Relaxed surfaces of NaCuLu2Se4 (P2/m)

Miller indices refer to the conventional cell with roughly a = 6.9 Å, b = 4.0 Å, c = 13.5 Å, beta = 100.4°. A slab's termination, or an adsorbate's site, needn't be the most stable one. Unless it was free, the lattice is the bulk crystal's, which may come from another functional.

A (001) slab (2 Cu, 4 Lu, 2 Na and 8 Se atoms), relaxed in r2SCAN+rVV10:
16
Lattice="4.0019 0 0 0 6.9227 0 0 0 26.8468" pbc="T T F"
Cu 0 3.506 8.072
Se 2.001 4.737 8.277
Se 0 1.182 8.367
Lu 2.001 2.33 9.961
Lu 0 5.858 9.981
Se 0 3.539 11.549
Se 2.001 0.05 11.561
Na 0 1.217 13.423
Na 2.001 4.678 13.423
Se 2.001 2.383 15.286
Se 0 5.817 15.298
Lu 2.001 0.103 16.886
Lu 0 3.498 16.866
Se 0 1.251 18.48
Se 2.001 4.619 18.57
Cu 0 5.85 18.775
